Relaxed structures from a DFT study of these cases:
- a Ga dangling bond (backed by two As and one O) with added H near the interface of Al2O3 on cation-terminated In0.5Ga0.5As(001)
- a Ga dangling bond (backed by two As and one O) near the interface of Al2O3 on cation-terminated In0.5Ga0.5As(001)

They can include metastable forms and reference structures, such as a clean host or a free molecule. Learned potentials proposed many of the starting structures, and made any amorphous part.

A periodic cell (Al58As48Ga28H3In28O98, net moment 1 μB), relaxed in HSE06:
263
Lattice="11.849 0 0 0 11.7451 0 0.4268 0.5867 31.418" pbc="T T T"
In 6.524 5.625 0.016
In 0.51 0.088 0.071
Ga 9.098 3.12 0.07
O 7.882 10.575 0.121
Ga 2.689 3.276 0.21
In 11.428 6.604 0.265
In 6.155 0.04 0.458
Ga 2.94 9.147 0.842
Ga 8.98 9.257 0.832
As 4.42 4.691 1.497
As 7.673 1.79 1.65
As 10.284 4.69 1.642
As 7.556 7.443 1.74
As 1.726 1.648 1.816
As 1.564 7.448 1.812
As 10.576 10.749 1.864
As 4.46 10.599 2.008
In 0.094 3.207 3.088
In 5.963 3.245 3.074
Ga 3.13 6.038 3.148
Ga 9.059 0.346 3.204
Ga 8.918 6.055 3.232
In 6.037 8.937 3.28
In 0.109 9.096 3.305
Ga 3.045 0.324 3.391
As 1.717 4.616 4.623
As 7.675 10.518 4.609
As 4.503 1.78 4.715
As 10.379 1.815 4.671
As 7.557 4.61 4.684
As 4.377 7.525 4.683
As 10.337 7.55 4.668
As 1.713 10.523 4.778
In 6.081 0.223 6.116
Ga 9.003 3.209 6.133
In 0.129 6.105 6.115
Ga 8.996 9.054 6.123
In 11.929 0.295 6.152
Ga 3.073 3.2 6.15
In 6.008 6.107 6.166
Ga 3.06 9.001 6.155
As 4.468 10.451 7.538
As 1.703 1.738 7.627
As 7.686 1.706 7.572
As 10.368 4.661 7.613
As 1.68 7.582 7.632
As 7.614 7.604 7.606
As 10.354 10.529 7.601
As 4.408 4.661 7.653
In 6.116 3.211 9.001
Ga 3.063 11.886 8.954
Ga 9.006 0.248 9.084
In 11.948 3.198 9.119
Ga 3.054 6.146 9.11
Ga 8.998 6.142 9.065
In 6.03 9.063 9.105
In 11.928 9.065 9.09
As 4.748 1.379 10.217
As 1.67 10.561 10.536
As 10.352 1.722 10.578
As 7.618 4.699 10.554
As 1.615 4.767 10.577
As 4.432 7.59 10.577
As 10.349 7.587 10.568
As 7.67 10.493 10.555
H 3.82 2.417 11.198
Ga 8.996 3.241 12.013
Ga 8.993 9.03 12.026
Ga 3.01 9.06 11.975
In 11.953 0.28 12.074
In 6.047 6.161 12.08
In 11.919 6.19 12.11
In 6.15 11.958 12.055
Ga 2.882 3.449 12.199
As 4.388 10.54 13.37
As 7.618 1.838 13.497
As 10.322 10.513 13.494
As 1.6 1.855 13.554
As 10.353 4.666 13.56
As 4.416 4.763 13.583
As 7.65 7.611 13.581
As 1.662 7.684 13.569
Ga 3.071 0.317 14.773
Ga 8.991 0.318 14.897
In 5.983 9.166 14.9
In 5.959 3.222 15.026
Ga 3.056 6.213 15.006
Ga 9.013 6.095 15.076
In 11.805 9.038 15.075
In 11.891 3.254 15.158
As 1.6 10.742 16.227
As 7.462 10.781 16.313
As 4.507 1.5 16.354
As 4.511 7.632 16.432
As 10.345 1.611 16.525
As 7.638 4.569 16.537
As 1.761 4.745 16.507
As 10.395 7.465 16.683
Ga 2.901 9.111 17.438
Ga 8.766 9.128 17.507
Ga 3.071 2.943 17.646
In 6.421 6.468 17.812
In 0.415 0.528 18.024
Ga 8.853 2.844 18.028
O 1.537 8.039 18.172
In 6.098 0.404 18.288
In 0.513 6.223 18.325
O 7.393 8.179 18.401
O 1.622 2.153 18.593
O 7.843 1.509 18.945
O 4.346 3.355 18.957
H 9.617 3.739 19.044
O 2.825 10.061 19.116
O 8.769 10.178 19.127
O 3.384 6.037 19.529
O 4.37 0.722 19.608
Al 1.377 9.014 19.612
O 5.752 10.272 19.681
O 0.739 4.646 19.776
Al 4.593 4.857 19.805
O 6.082 5.85 19.796
Al 7.242 9.314 19.767
O 11.53 9.362 19.859
O 11.667 11.787 19.944
Al 1.175 2.981 20.083
Al 10.213 10.657 20.136
Al 4.07 10.814 20.161
O 11.82 6.979 20.476
Al 4.406 2.268 20.585
Al 8.039 1.491 20.762
O 11.494 2.517 20.83
O 6.304 2.227 20.914
Al 3.123 6.828 21.011
O 2.303 8.34 20.959
O 9.602 0.503 21.121
O 2.627 2.949 21.095
O 7.221 8.223 21.2
Al 0.483 5.532 21.26
Al 11.039 8.359 21.346
O 4.78 4.04 21.386
Al 6.227 6.725 21.365
O 9.617 9.55 21.413
O 8.6 3.109 21.511
Al 11.455 0.857 21.631
O 3.23 10.637 21.813
Al 6.745 3.702 21.922
O 7.377 11.946 21.93
Al 10.328 3.297 21.952
O 2.148 5.676 22.003
O 4.582 6.937 21.991
O 4.339 1.214 22.177
O 10.986 4.923 22.242
O 1.281 0.937 22.388
Al 3.098 4.096 22.44
O 6.961 5.451 22.361
O 9.93 7.404 22.472
Al 8.527 8.561 22.495
O 0.377 9.058 22.528
Al 2.194 9.265 22.478
Al 6.019 1.107 22.616
Al 9.018 11.499 22.805
Al 2.907 12.127 22.82
O 10.903 11.444 23.017
O 11.043 2.33 23.258
O 6.561 2.705 23.367
Al 10.307 6.046 23.499
O 1.638 3.755 23.61
O 2.919 8.108 23.633
O 4.188 4.763 23.701
O 8.584 9.97 23.664
Al 1.068 2.07 23.79
Al 3.842 6.568 23.808
O 7.639 7.696 23.834
Al 11.842 10.23 23.814
O 8.882 1.163 23.955
Al 7.302 5.999 24.05
O 1.823 10.333 24.071
O 8.979 5.189 24.248
O 6.209 0.469 24.381
O 2.829 1.29 24.362
O 11.786 6.368 24.441
Al 7.377 1.776 24.596
Al 1.216 5.117 24.726
O 5.317 6.821 24.733
Al 10.342 1.69 24.913
Al 8.21 8.947 25.092
Al 2.432 8.98 25.094
O 12.122 1.464 25.236
Al 5.068 4.655 25.242
O 6.826 4.792 25.247
O 11.058 9.562 25.235
O 2.661 5.949 25.25
O 6.39 9.555 25.398
O 9.511 7.571 25.548
Al 8.564 4.149 25.717
Al 11.435 7.775 25.705
O 10.268 3.368 25.794
Al 3.729 1.469 25.884
Al 5.43 8.168 25.894
Al 6.119 11.236 25.86
O 4.652 3.035 25.965
O 7.871 2.524 26.052
O 1.278 8.316 26.212
O 3.759 8.762 26.209
O 9.784 0.508 26.287
O 1.064 4.313 26.307
O 4.618 11.82 26.543
O 8.629 9.706 26.684
Al 10.32 10.513 26.692
Al 0.776 1.053 26.836
O 4.556 5.364 26.898
Al 2.648 5.11 27.013
O 11.168 6.57 27.05
Al 9.405 6.658 27.05
O 2.429 1.488 27.122
Al 11.455 3.667 27.092
O 6.601 7.477 27.079
O 12.131 11.182 27.056
O 6.987 12.059 27.214
O 8.737 5.058 27.254
Al 8.493 1.299 27.378
Al 2.635 8.095 27.588
Al 4.876 3.672 27.731
O 11.587 2.069 27.872
O 1.951 6.456 27.978
Al 7.664 8.845 28.023
Al 5.623 6.338 28.119
O 3.127 3.814 28.202
O 10.859 9.455 28.199
Al 12.141 6.205 28.441
O 4.198 7.564 28.395
O 6.096 9.706 28.44
Al 5.45 12.126 28.353
O 4.94 2.104 28.466
O 8.764 2.685 28.527
O 6.275 4.628 28.474
O 8.892 7.473 28.458
Al 0.407 10.405 28.6
Al 8.014 4.235 28.717
O 11.782 4.495 28.685
O 2.002 9.529 28.674
Al 3.112 1.956 28.754
O 9.273 12.078 28.84
O 3.75 11.906 29.14
Al 10.642 1.368 29.238
Al 10.023 8.479 29.443
Al 5.227 8.562 29.417
O 8.479 9.52 29.494
O 6.202 7.109 29.747
O 11.473 7.189 29.671
Al 3.065 10.474 29.75
O 11.807 11.748 29.719
Al 8.098 11.169 29.776
O 6.543 12.035 29.833
O 1.742 2.117 29.908
Al 0.661 3.522 30.012
O 8.325 4.752 30.437
O 10.91 2.665 30.551
O 4.21 9.374 30.57
H 4.154 3.212 30.654
O 1.517 4.62 31.064
O 10.462 8.788 31.17
O 2.18 10.769 31.237

A periodic cell (Al58As48Ga28H3In28O98, charge -1), relaxed in HSE06:
263
Lattice="11.849 0 0 0 11.7451 0 0.4268 0.5867 31.418" pbc="T T T"
In 6.508 5.642 0.033
In 0.504 0.097 0.092
Ga 9.08 3.128 0.075
O 7.874 10.583 0.126
Ga 2.676 3.305 0.236
In 11.412 6.611 0.275
In 6.144 0.049 0.466
Ga 8.969 9.267 0.847
Ga 2.93 9.158 0.852
As 4.401 4.724 1.52
As 10.262 4.698 1.648
As 7.656 1.803 1.656
As 1.702 1.674 1.831
As 1.548 7.464 1.821
As 7.537 7.46 1.756
As 10.561 10.762 1.878
As 4.445 10.615 2.014
In 0.06 3.219 3.121
In 5.943 3.26 3.09
Ga 9.039 0.359 3.226
Ga 3.111 6.073 3.186
Ga 8.9 6.066 3.247
In 6.019 8.958 3.304
In 0.095 9.108 3.325
Ga 3.03 0.346 3.398
As 1.695 4.631 4.631
As 7.653 10.537 4.631
As 4.489 1.789 4.724
As 10.338 1.829 4.706
As 7.535 4.624 4.693
As 4.355 7.573 4.723
As 10.315 7.563 4.678
As 1.696 10.552 4.782
In 0.115 6.126 6.131
Ga 8.974 9.065 6.146
In 6.069 0.249 6.156
In 11.908 0.306 6.176
Ga 3.056 3.215 6.16
Ga 8.947 3.217 6.18
In 5.988 6.12 6.184
Ga 3.045 9.076 6.205
As 1.69 1.744 7.633
As 7.626 1.734 7.646
As 4.394 4.663 7.641
As 10.345 4.674 7.61
As 1.666 7.622 7.624
As 7.596 7.614 7.625
As 4.449 10.528 7.616
As 10.329 10.538 7.618
Ga 3.041 0.218 9.074
Ga 8.985 0.26 9.111
In 5.992 3.193 9.127
In 11.907 3.182 9.107
Ga 3.025 6.147 9.092
Ga 8.985 6.141 9.086
In 6.005 9.066 9.133
In 11.91 9.072 9.105
As 4.448 1.621 10.514
As 1.582 4.758 10.514
As 10.364 1.693 10.604
As 7.626 4.687 10.556
As 4.415 7.576 10.581
As 10.341 7.587 10.582
As 7.623 10.527 10.579
As 1.635 10.556 10.562
H 4.549 4.574 10.653
Ga 3.506 3.664 11.551
Ga 9.005 3.233 12.005
Ga 8.979 9.05 12.038
Ga 3.012 9.056 11.966
In 6.055 0.266 12.052
In 6.031 6.123 12.089
In 11.92 6.152 12.117
In 0.169 0.329 12.157
As 1.813 1.966 13.353
As 4.382 10.509 13.391
As 7.627 1.812 13.49
As 10.343 10.509 13.486
As 10.372 4.621 13.568
As 4.445 4.694 13.599
As 7.665 7.592 13.572
As 1.67 7.653 13.56
Ga 3.011 0.332 14.705
Ga 9 0.291 14.887
In 5.99 9.132 14.891
In 12.004 3.136 15.023
In 5.982 3.175 15.042
Ga 3.041 6.138 14.981
Ga 9.03 6.068 15.059
In 11.813 9.017 15.061
As 1.612 10.717 16.216
As 4.49 1.456 16.338
As 7.463 10.759 16.306
As 4.505 7.58 16.401
As 10.378 1.603 16.478
As 7.658 4.548 16.537
As 1.742 4.693 16.488
As 10.397 7.446 16.674
Ga 2.902 9.072 17.417
Ga 8.764 9.106 17.493
Ga 3.076 2.918 17.63
In 6.421 6.445 17.792
In 0.417 0.51 17.996
Ga 8.886 2.824 18
O 1.541 8.002 18.169
In 6.093 0.402 18.258
In 0.502 6.191 18.284
O 7.389 8.156 18.393
O 1.629 2.127 18.596
O 7.852 1.501 18.929
O 4.342 3.337 18.957
H 9.655 3.692 19.039
O 2.832 10.026 19.104
O 8.769 10.152 19.124
O 3.39 6.024 19.528
O 4.372 0.704 19.613
Al 1.379 8.985 19.598
O 5.747 10.248 19.681
O 0.74 4.633 19.768
Al 4.596 4.842 19.796
O 6.084 5.835 19.791
Al 7.237 9.296 19.751
O 11.536 9.349 19.858
O 11.664 11.773 19.927
Al 1.178 2.969 20.073
Al 10.214 10.639 20.121
Al 4.069 10.793 20.146
O 11.82 6.972 20.48
Al 4.404 2.255 20.574
Al 8.043 1.484 20.743
O 11.502 2.504 20.836
O 6.306 2.217 20.907
Al 3.125 6.819 21.005
O 2.3 8.329 20.96
O 9.604 0.494 21.111
O 2.626 2.941 21.096
Al 0.488 5.524 21.246
O 7.225 8.211 21.194
Al 11.043 8.349 21.344
O 4.783 4.031 21.383
Al 6.227 6.715 21.354
O 9.624 9.545 21.415
O 8.603 3.101 21.503
Al 11.461 0.834 21.601
O 3.224 10.634 21.807
Al 10.331 3.286 21.948
Al 6.745 3.695 21.909
O 7.383 11.944 21.925
O 2.151 5.669 22.001
O 4.583 6.935 21.989
O 4.341 1.215 22.178
O 10.99 4.915 22.233
O 1.276 0.931 22.386
Al 3.101 4.089 22.436
O 6.966 5.445 22.354
O 9.926 7.397 22.473
Al 8.525 8.556 22.489
O 0.374 9.05 22.532
Al 2.191 9.262 22.472
Al 6.022 1.105 22.603
Al 9.021 11.495 22.793
Al 2.906 12.128 22.812
O 10.906 11.443 23.008
O 11.039 2.347 23.276
O 6.566 2.703 23.358
Al 10.313 6.034 23.487
O 1.639 3.75 23.611
O 2.915 8.107 23.632
O 4.185 4.765 23.698
O 8.581 9.966 23.659
Al 1.055 2.069 23.782
Al 3.836 6.568 23.796
O 7.632 7.693 23.833
Al 11.839 10.229 23.811
O 8.887 1.153 23.953
Al 7.318 5.99 24.038
O 1.818 10.33 24.071
O 8.985 5.184 24.247
O 6.212 0.468 24.376
O 2.825 1.289 24.359
O 11.78 6.363 24.443
Al 7.382 1.773 24.583
Al 1.212 5.111 24.723
O 5.298 6.82 24.741
Al 10.339 1.696 24.916
Al 8.203 8.949 25.088
Al 2.425 8.978 25.092
O 12.118 1.462 25.236
Al 5.063 4.68 25.243
O 6.824 4.801 25.244
O 2.654 5.947 25.249
O 11.053 9.566 25.235
O 6.381 9.558 25.396
O 9.502 7.577 25.553
Al 8.559 4.152 25.723
Al 11.426 7.775 25.703
O 10.262 3.371 25.809
Al 3.724 1.481 25.879
Al 5.42 8.171 25.892
Al 6.117 11.243 25.86
O 7.868 2.524 26.039
O 4.642 3.052 25.965
O 1.269 8.317 26.211
O 3.75 8.766 26.212
O 9.779 0.514 26.295
O 1.057 4.315 26.309
O 4.616 11.833 26.541
O 8.62 9.713 26.679
Al 10.314 10.517 26.69
Al 0.773 1.056 26.835
O 4.545 5.378 26.904
Al 2.639 5.116 27.012
O 2.425 1.495 27.12
Al 11.452 3.669 27.1
O 11.158 6.576 27.055
Al 9.395 6.667 27.055
O 6.587 7.487 27.084
O 12.127 11.185 27.06
O 6.984 12.064 27.217
O 8.722 5.07 27.257
Al 8.486 1.312 27.382
Al 2.627 8.101 27.59
Al 4.865 3.683 27.732
O 11.584 2.069 27.876
O 1.941 6.462 27.979
Al 7.652 8.86 28.022
Al 5.609 6.351 28.128
O 3.117 3.822 28.202
O 10.85 9.464 28.201
Al 12.131 6.213 28.448
O 4.185 7.574 28.404
O 6.081 9.716 28.438
Al 5.445 12.135 28.355
O 4.931 2.114 28.467
O 8.719 2.701 28.521
O 6.257 4.643 28.481
O 8.88 7.486 28.461
Al 0.402 10.407 28.603
Al 7.993 4.253 28.724
O 11.775 4.501 28.689
O 1.996 9.534 28.678
Al 3.103 1.965 28.755
O 9.273 12.101 28.853
O 3.742 11.913 29.138
Al 10.66 1.359 29.251
Al 10.009 8.491 29.448
Al 5.217 8.574 29.422
O 8.47 9.539 29.487
O 11.464 7.2 29.675
O 11.812 11.744 29.729
O 6.192 7.122 29.753
Al 3.057 10.485 29.756
Al 8.095 11.187 29.783
O 6.535 12.044 29.836
O 1.732 2.124 29.909
Al 0.654 3.531 30.021
O 8.311 4.767 30.441
O 10.901 2.671 30.55
O 4.202 9.385 30.576
H 4.136 3.238 30.674
O 1.506 4.638 31.065
O 10.443 8.796 31.175
O 2.174 10.781 31.241

A periodic cell (Al58As48Ga28H3In28O98, charge -1), relaxed in HSE06:
263
Lattice="11.849 0 0 0 11.7451 0 0.4268 0.5867 31.418" pbc="T T T"
In 6.506 5.641 0.034
In 0.499 0.09 0.096
Ga 9.081 3.128 0.075
O 7.875 10.581 0.129
Ga 2.675 3.302 0.247
In 11.406 6.604 0.278
In 6.142 0.043 0.469
Ga 2.928 9.154 0.85
Ga 8.969 9.264 0.854
As 4.403 4.723 1.526
As 7.66 1.798 1.65
As 10.258 4.694 1.654
As 1.689 1.667 1.835
As 1.548 7.457 1.813
As 7.536 7.455 1.761
As 10.564 10.752 1.891
As 4.441 10.607 2.015
In 0.051 3.21 3.134
In 5.959 3.259 3.086
Ga 9.037 0.358 3.227
Ga 3.106 6.074 3.189
Ga 8.898 6.064 3.258
In 6.015 8.95 3.308
In 0.096 9.084 3.332
Ga 3.017 0.334 3.398
As 1.687 4.636 4.628
As 7.654 10.53 4.627
As 4.489 1.786 4.696
As 10.314 1.833 4.72
As 7.543 4.616 4.708
As 10.321 7.545 4.694
As 4.348 7.573 4.734
As 1.693 10.529 4.789
In 6.037 0.225 6.128
Ga 3.06 3.212 6.126
Ga 8.979 9.063 6.145
In 11.89 0.293 6.155
Ga 8.967 3.246 6.232
In 5.992 6.121 6.181
In 11.921 6.063 6.168
Ga 3.046 9.071 6.238
As 1.71 1.728 7.557
As 7.572 1.724 7.621
As 4.391 4.659 7.639
As 1.651 7.58 7.625
As 7.607 7.604 7.619
As 4.442 10.544 7.643
As 10.316 10.544 7.628
As 10.422 4.576 7.722
Ga 8.904 0.248 9.095
Ga 3.012 0.275 9.1
In 5.989 3.19 9.114
Ga 3.039 6.144 9.093
Ga 9.011 6.112 9.052
In 11.897 9.045 9.093
In 6.008 9.056 9.11
In 0.244 2.996 9.307
H 1.316 1.68 10.536
As 7.582 4.716 10.542
As 1.688 10.47 10.525
As 4.385 1.739 10.574
As 10.178 1.733 10.575
As 1.674 4.756 10.595
As 4.433 7.561 10.572
As 10.313 7.588 10.579
As 7.584 10.518 10.584
In 0.287 0.502 11.828
In 6.032 0.31 12.023
Ga 3.014 3.237 12.007
Ga 8.901 3.245 12.016
Ga 3.01 9.004 11.976
In 6.054 6.164 12.085
In 11.92 6.172 12.092
Ga 9 9.095 12.054
As 4.388 10.506 13.36
As 10.43 10.606 13.376
As 7.595 1.808 13.518
As 10.342 4.641 13.533
As 4.429 4.669 13.497
As 1.691 1.857 13.567
As 7.667 7.614 13.575
As 1.656 7.65 13.574
Ga 3.081 12.009 14.781
Ga 9.029 12.011 14.834
Ga 3.059 6.125 14.936
In 5.995 9.153 14.888
In 5.962 3.209 15.023
In 11.772 9.062 15.004
In 11.914 3.241 15.113
Ga 9.024 6.081 15.055
As 1.595 10.703 16.226
As 7.482 10.772 16.293
As 4.511 1.481 16.356
As 4.507 7.577 16.377
As 10.355 1.595 16.481
As 7.647 4.558 16.53
As 1.764 4.72 16.497
As 10.402 7.466 16.652
Ga 2.899 9.056 17.41
Ga 8.764 9.112 17.487
Ga 3.071 2.921 17.637
In 6.417 6.455 17.791
In 0.411 0.522 17.994
Ga 8.873 2.829 17.999
O 1.541 8.003 18.176
In 6.106 0.4 18.262
In 0.485 6.207 18.287
O 7.39 8.163 18.391
O 1.624 2.135 18.595
O 7.853 1.504 18.934
O 4.341 3.342 18.957
H 9.644 3.706 19.028
O 2.846 10.021 19.097
O 8.774 10.157 19.119
O 3.394 6.029 19.526
O 4.372 0.708 19.611
Al 1.387 8.996 19.599
O 5.756 10.258 19.677
O 0.736 4.639 19.762
Al 4.598 4.846 19.796
O 6.086 5.839 19.789
Al 7.244 9.3 19.751
O 11.544 9.357 19.862
O 11.662 11.782 19.924
Al 1.176 2.976 20.074
Al 10.216 10.643 20.121
Al 4.074 10.797 20.143
O 11.81 6.972 20.474
Al 4.405 2.258 20.575
Al 8.043 1.488 20.748
O 11.5 2.51 20.836
O 6.306 2.221 20.908
Al 3.125 6.821 21.004
O 2.299 8.33 20.96
O 9.604 0.497 21.113
O 2.625 2.945 21.094
Al 0.483 5.527 21.243
O 7.226 8.214 21.193
Al 11.044 8.352 21.343
O 4.783 4.034 21.383
Al 6.228 6.718 21.354
O 9.623 9.544 21.409
O 8.603 3.105 21.505
Al 11.459 0.84 21.605
O 3.225 10.636 21.802
Al 6.744 3.698 21.912
O 7.382 11.947 21.926
Al 10.33 3.29 21.951
O 2.147 5.671 21.996
O 4.583 6.936 21.987
O 4.34 1.216 22.178
O 10.989 4.918 22.235
O 1.277 0.934 22.384
Al 3.098 4.092 22.435
O 6.964 5.448 22.355
O 9.929 7.401 22.474
Al 8.527 8.558 22.488
O 0.375 9.05 22.533
Al 2.192 9.263 22.472
Al 6.021 1.107 22.606
Al 9.022 11.498 22.796
Al 2.906 12.128 22.811
O 10.907 11.443 23.006
O 11.04 2.346 23.274
O 6.565 2.704 23.359
Al 10.311 6.038 23.49
O 1.639 3.752 23.61
O 2.918 8.109 23.631
O 4.185 4.766 23.697
O 8.584 9.968 23.657
Al 1.058 2.07 23.784
Al 3.838 6.57 23.799
O 7.635 7.696 23.831
Al 11.84 10.23 23.811
O 8.888 1.156 23.953
Al 7.311 5.995 24.041
O 1.821 10.333 24.069
O 8.982 5.187 24.247
O 6.212 0.469 24.377
O 2.825 1.289 24.358
O 11.78 6.364 24.444
Al 7.382 1.774 24.585
Al 1.213 5.114 24.724
O 5.305 6.823 24.736
Al 10.339 1.698 24.918
Al 2.427 8.98 25.091
Al 8.206 8.951 25.087
O 12.118 1.462 25.236
Al 5.063 4.673 25.242
O 6.823 4.8 25.244
O 2.655 5.95 25.247
O 11.054 9.567 25.235
O 6.383 9.56 25.395
O 9.504 7.578 25.552
Al 8.559 4.154 25.722
Al 11.428 7.777 25.703
O 10.264 3.374 25.807
Al 3.724 1.478 25.88
Al 5.423 8.173 25.892
Al 6.118 11.243 25.861
O 7.87 2.526 26.04
O 4.643 3.048 25.965
O 1.271 8.319 26.21
O 3.752 8.766 26.21
O 9.78 0.515 26.295
O 1.06 4.316 26.308
O 4.616 11.831 26.54
O 8.622 9.715 26.678
Al 10.315 10.518 26.691
Al 0.773 1.056 26.836
O 4.546 5.376 26.9
Al 2.64 5.117 27.013
O 2.425 1.495 27.12
Al 11.454 3.67 27.1
O 11.16 6.577 27.055
Al 9.397 6.669 27.055
O 6.59 7.486 27.081
O 12.128 11.185 27.06
O 6.984 12.065 27.217
O 8.722 5.072 27.256
Al 8.486 1.313 27.384
Al 2.628 8.102 27.589
Al 4.866 3.682 27.732
O 11.583 2.07 27.875
O 1.941 6.463 27.978
Al 7.653 8.861 28.021
Al 5.611 6.351 28.125
O 3.119 3.822 28.202
O 10.85 9.463 28.201
Al 12.132 6.214 28.449
O 4.187 7.572 28.401
O 6.08 9.715 28.433
Al 5.446 12.133 28.356
O 4.932 2.113 28.468
O 8.719 2.703 28.52
O 6.257 4.643 28.479
O 8.881 7.488 28.46
Al 0.403 10.406 28.603
Al 7.994 4.255 28.724
O 11.779 4.501 28.689
O 1.998 9.534 28.676
Al 3.103 1.965 28.757
O 9.273 12.102 28.854
O 3.743 11.912 29.137
Al 10.662 1.361 29.251
Al 10.009 8.492 29.45
Al 5.218 8.573 29.42
O 8.47 9.54 29.485
O 11.463 7.2 29.676
O 11.812 11.743 29.729
O 6.194 7.122 29.751
Al 3.058 10.484 29.755
Al 8.098 11.188 29.787
O 6.536 12.041 29.838
O 1.731 2.122 29.907
Al 0.657 3.53 30.024
O 8.312 4.768 30.44
O 10.902 2.671 30.549
O 4.202 9.383 30.573
H 4.132 3.229 30.684
O 1.507 4.636 31.068
O 10.44 8.794 31.177
O 2.173 10.779 31.239
